Relaxed structures from a DFT study of SiClI2 adsorbed on Sc/Si-terminated ScSi(010) (axes c < a < b)

They can include metastable forms and reference structures, such as a clean host or a free molecule. Learned potentials proposed many of the starting structures, and made any amorphous part.

A slab (ClI2Sc32Si33), relaxed in rev-vdW-DF2 with the first 32 atoms held:
68
Lattice="10.8048 0 0 -0.896 10.7675 0 0 0 25" pbc="T T F"
Sc 0.619 0.673 6
Sc 6.022 0.673 6
Sc 3.096 3.365 6
Sc 8.499 3.365 6
Sc 0.171 6.057 6
Sc 5.574 6.057 6
Sc 2.648 8.749 6
Sc 8.051 8.749 6
Si 3.321 0.673 6.562
Si 8.723 0.673 6.562
Si 0.395 3.365 6.562
Si 5.798 3.365 6.562
Si 2.873 6.057 6.562
Si 8.275 6.057 6.562
Si -0.053 8.749 6.562
Si 5.35 8.749 6.562
Si 4.559 2.019 8.182
Si 9.961 2.019 8.182
Si 1.634 4.711 8.182
Si 7.036 4.711 8.182
Si 4.111 7.403 8.182
Si 9.514 7.403 8.182
Si 1.186 10.095 8.182
Si 6.588 10.095 8.182
Sc 1.858 2.019 8.744
Sc 7.26 2.019 8.744
Sc 4.335 4.711 8.744
Sc 9.738 4.711 8.744
Sc 1.41 7.403 8.744
Sc 6.812 7.403 8.744
Sc 3.887 10.095 8.744
Sc 9.289 10.095 8.744
Sc 4.563 2.022 10.939
Sc 9.966 2.015 10.93
Sc 1.631 4.712 10.949
Sc 7.033 4.712 10.944
Sc 4.1 7.407 10.931
Sc 9.509 7.401 10.948
Sc 1.187 10.092 10.932
Sc 6.587 10.092 10.94
Si 1.865 2.016 11.502
Si 7.258 2.01 11.489
Si 4.333 4.71 11.497
Si 9.737 4.714 11.491
Si 1.4 7.401 11.502
Si 6.811 7.406 11.5
Si 3.89 10.103 11.494
Si 9.287 10.09 11.513
Si 0.632 0.667 13.137
Si 6.021 0.691 13.149
Si 8.511 3.33 13.056
Si 5.541 6.085 13.103
Si 3.115 3.368 13.161
Si 0.16 6.066 13.17
Si 8.045 8.735 13.161
Si 2.642 8.754 13.153
Sc 3.33 0.674 13.587
Sc 0.375 3.375 13.616
Sc 2.863 6.061 13.592
Sc -0.056 8.747 13.597
Sc 5.339 8.762 13.588
Sc 8.73 0.679 13.686
Sc 5.847 3.411 13.67
Sc 8.247 6.003 13.662
Si 9.742 3.507 15.921
I 7.188 4.693 16.171
I 8.74 1.024 16.588
Cl 10.403 4.162 17.836

A slab (ClI2Sc32Si33), relaxed in rev-vdW-DF2 with the first 32 atoms held:
68
Lattice="10.8048 0 0 -0.896 10.7675 0 0 0 25" pbc="T T F"
Sc 0.619 0.673 6
Sc 6.022 0.673 6
Sc 3.096 3.365 6
Sc 8.499 3.365 6
Sc 0.171 6.057 6
Sc 5.574 6.057 6
Sc 2.648 8.749 6
Sc 8.051 8.749 6
Si 3.321 0.673 6.562
Si 8.723 0.673 6.562
Si 0.395 3.365 6.562
Si 5.798 3.365 6.562
Si 2.873 6.057 6.562
Si 8.275 6.057 6.562
Si -0.053 8.749 6.562
Si 5.35 8.749 6.562
Si 4.559 2.019 8.182
Si 9.961 2.019 8.182
Si 1.634 4.711 8.182
Si 7.036 4.711 8.182
Si 4.111 7.403 8.182
Si 9.514 7.403 8.182
Si 1.186 10.095 8.182
Si 6.588 10.095 8.182
Sc 1.858 2.019 8.744
Sc 7.26 2.019 8.744
Sc 4.335 4.711 8.744
Sc 9.738 4.711 8.744
Sc 1.41 7.403 8.744
Sc 6.812 7.403 8.744
Sc 3.887 10.095 8.744
Sc 9.289 10.095 8.744
Sc 4.54 2.022 10.944
Sc 9.955 2.017 10.936
Sc 1.636 4.713 10.934
Sc 7.03 4.714 10.931
Sc 4.13 7.407 10.94
Sc 9.52 7.408 10.934
Sc 1.188 10.106 10.94
Sc 6.595 10.082 10.945
Si 1.845 2.032 11.512
Si 7.243 2.012 11.475
Si 4.334 4.713 11.52
Si 9.738 4.715 11.499
Si 1.422 7.41 11.474
Si 6.831 7.391 11.517
Si 3.893 10.1 11.492
Si 9.297 10.096 11.513
Si 6.021 0.663 13.14
Si 8.462 3.351 13.05
Si 0.198 6.086 13.097
Si 0.62 0.693 13.162
Si 3.061 3.375 13.161
Si 5.594 6.064 13.162
Si 8.066 8.726 13.171
Si 2.657 8.756 13.151
Sc 3.329 0.679 13.591
Sc 8.716 0.692 13.618
Sc 2.876 6.072 13.585
Sc -0.036 8.753 13.584
Sc 5.359 8.759 13.591
Sc 0.324 3.399 13.685
Sc 5.794 3.353 13.659
Sc 8.331 5.994 13.692
Si 8.401 2.094 15.971
I 9.747 4.499 16.236
I 5.981 3.274 16.545
Cl 8.805 1.32 17.915

A slab (ClI2Sc32Si33), relaxed in rev-vdW-DF2 with the first 32 atoms held:
68
Lattice="10.8048 0 0 -0.896 10.7675 0 0 0 25" pbc="T T F"
Sc 0.619 0.673 6
Sc 6.022 0.673 6
Sc 3.096 3.365 6
Sc 8.499 3.365 6
Sc 0.171 6.057 6
Sc 5.574 6.057 6
Sc 2.648 8.749 6
Sc 8.051 8.749 6
Si 3.321 0.673 6.562
Si 8.723 0.673 6.562
Si 0.395 3.365 6.562
Si 5.798 3.365 6.562
Si 2.873 6.057 6.562
Si 8.275 6.057 6.562
Si -0.053 8.749 6.562
Si 5.35 8.749 6.562
Si 4.559 2.019 8.182
Si 9.961 2.019 8.182
Si 1.634 4.711 8.182
Si 7.036 4.711 8.182
Si 4.111 7.403 8.182
Si 9.514 7.403 8.182
Si 1.186 10.095 8.182
Si 6.588 10.095 8.182
Sc 1.858 2.019 8.744
Sc 7.26 2.019 8.744
Sc 4.335 4.711 8.744
Sc 9.738 4.711 8.744
Sc 1.41 7.403 8.744
Sc 6.812 7.403 8.744
Sc 3.887 10.095 8.744
Sc 9.289 10.095 8.744
Sc 4.558 2.013 10.948
Sc 9.957 2.023 10.93
Sc 1.635 4.707 10.949
Sc 7.033 4.712 10.932
Sc 4.116 7.392 10.93
Sc 9.516 7.406 10.939
Sc 1.188 10.091 10.944
Sc 6.586 10.093 10.94
Si 1.861 2.018 11.492
Si 7.256 2.015 11.513
Si 4.334 4.701 11.502
Si 9.734 4.717 11.502
Si 1.41 7.4 11.497
Si 6.82 7.407 11.495
Si 3.891 10.093 11.499
Si 9.281 10.091 11.489
Si 0.583 0.682 13.057
Si 8.492 3.377 13.137
Si 2.68 8.718 13.103
Si 8.069 8.749 13.149
Si 6.008 0.666 13.161
Si 3.107 3.354 13.17
Si 0.172 6.074 13.16
Si 5.579 6.05 13.153
Sc 0.407 3.345 13.616
Sc 5.797 3.361 13.597
Sc 2.877 6.047 13.592
Sc 8.275 6.066 13.587
Sc 5.364 8.738 13.589
Sc 3.27 0.641 13.662
Sc 8.728 0.681 13.686
Sc -0.011 8.8 13.67
Si 0.663 1.925 15.921
I 1.155 10.237 16.171
I 9.075 0.722 16.589
Cl 1.269 2.638 17.834

A slab (ClI2Sc32Si33), relaxed in rev-vdW-DF2 with the first 32 atoms held:
68
Lattice="10.8048 0 0 -0.896 10.7675 0 0 0 25" pbc="T T F"
Sc 0.619 0.673 6
Sc 6.022 0.673 6
Sc 3.096 3.365 6
Sc 8.499 3.365 6
Sc 0.171 6.057 6
Sc 5.574 6.057 6
Sc 2.648 8.749 6
Sc 8.051 8.749 6
Si 3.321 0.673 6.562
Si 8.723 0.673 6.562
Si 0.395 3.365 6.562
Si 5.798 3.365 6.562
Si 2.873 6.057 6.562
Si 8.275 6.057 6.562
Si -0.053 8.749 6.562
Si 5.35 8.749 6.562
Si 4.559 2.019 8.182
Si 9.961 2.019 8.182
Si 1.634 4.711 8.182
Si 7.036 4.711 8.182
Si 4.111 7.403 8.182
Si 9.514 7.403 8.182
Si 1.186 10.095 8.182
Si 6.588 10.095 8.182
Sc 1.858 2.019 8.744
Sc 7.26 2.019 8.744
Sc 4.335 4.711 8.744
Sc 9.738 4.711 8.744
Sc 1.41 7.403 8.744
Sc 6.812 7.403 8.744
Sc 3.887 10.095 8.744
Sc 9.289 10.095 8.744
Sc 4.553 2.015 10.941
Sc 9.96 2.019 10.942
Sc 1.633 4.707 10.941
Sc 7.029 4.718 10.929
Sc 4.115 7.399 10.937
Sc 9.515 7.408 10.944
Sc 1.191 10.093 10.936
Sc 6.595 10.094 10.942
Si 1.856 2.021 11.501
Si 7.254 2.02 11.487
Si 4.333 4.707 11.507
Si 9.733 4.718 11.491
Si 1.41 7.396 11.495
Si 6.818 7.404 11.512
Si 3.897 10.095 11.494
Si 9.288 10.095 11.504
Si 0.64 0.656 13.126
Si 6.036 0.669 13.145
Si 8.47 3.386 13.065
Si 0.174 6.046 13.147
Si 5.572 6.06 13.146
Si 3.084 3.361 13.16
Si 2.655 8.745 13.156
Si 8.056 8.758 13.171
Sc 3.334 0.67 13.586
Sc 0.355 3.341 13.642
Sc 5.801 3.362 13.641
Sc 2.868 6.055 13.584
Sc -0.044 8.742 13.584
Sc 5.351 8.754 13.584
Sc 8.748 0.72 13.65
Sc 8.276 6.038 13.667
I 9.958 2.18 16.239
Cl 8.582 5.77 16.277
I 5.947 3.128 16.581
Si 8.287 3.96 17.57

A slab (ClI2Sc32Si33), relaxed in rev-vdW-DF2 with the first 32 atoms held:
68
Lattice="10.8048 0 0 -0.896 10.7675 0 0 0 25" pbc="T T F"
Sc 0.619 0.673 6
Sc 6.022 0.673 6
Sc 3.096 3.365 6
Sc 8.499 3.365 6
Sc 0.171 6.057 6
Sc 5.574 6.057 6
Sc 2.648 8.749 6
Sc 8.051 8.749 6
Si 3.321 0.673 6.562
Si 8.723 0.673 6.562
Si 0.395 3.365 6.562
Si 5.798 3.365 6.562
Si 2.873 6.057 6.562
Si 8.275 6.057 6.562
Si -0.053 8.749 6.562
Si 5.35 8.749 6.562
Si 4.559 2.019 8.182
Si 9.961 2.019 8.182
Si 1.634 4.711 8.182
Si 7.036 4.711 8.182
Si 4.111 7.403 8.182
Si 9.514 7.403 8.182
Si 1.186 10.095 8.182
Si 6.588 10.095 8.182
Sc 1.858 2.019 8.744
Sc 7.26 2.019 8.744
Sc 4.335 4.711 8.744
Sc 9.738 4.711 8.744
Sc 1.41 7.403 8.744
Sc 6.812 7.403 8.744
Sc 3.887 10.095 8.744
Sc 9.289 10.095 8.744
Sc 4.561 2.024 10.944
Sc 9.966 2.016 10.937
Sc 1.641 4.711 10.942
Sc 7.041 4.709 10.936
Sc 4.109 7.403 10.943
Sc 9.508 7.399 10.941
Sc 1.179 10.101 10.929
Sc 6.587 10.092 10.941
Si 1.863 2.02 11.512
Si 7.26 2.012 11.495
Si 4.334 4.712 11.504
Si 9.747 4.711 11.494
Si 1.404 7.404 11.487
Si 6.811 7.405 11.501
Si 3.883 10.102 11.491
Si 9.287 10.091 11.507
Si 0.617 0.676 13.146
Si 6.024 0.663 13.147
Si 5.595 6.04 13.126
Si 0.186 6.053 13.145
Si 2.62 8.77 13.065
Si 3.101 3.375 13.171
Si 8.505 3.362 13.156
Si 8.039 8.745 13.16
Sc 8.718 0.671 13.584
Sc 0.397 3.37 13.584
Sc 5.807 3.358 13.584
Sc 8.288 6.054 13.586
Sc -0.049 8.746 13.642
Sc 5.31 8.725 13.642
Sc 3.322 0.655 13.665
Sc 2.898 6.104 13.651
I 4.109 7.568 16.239
Cl 3.623 0.396 16.277
I 0.099 8.508 16.582
Si 2.435 9.351 17.568
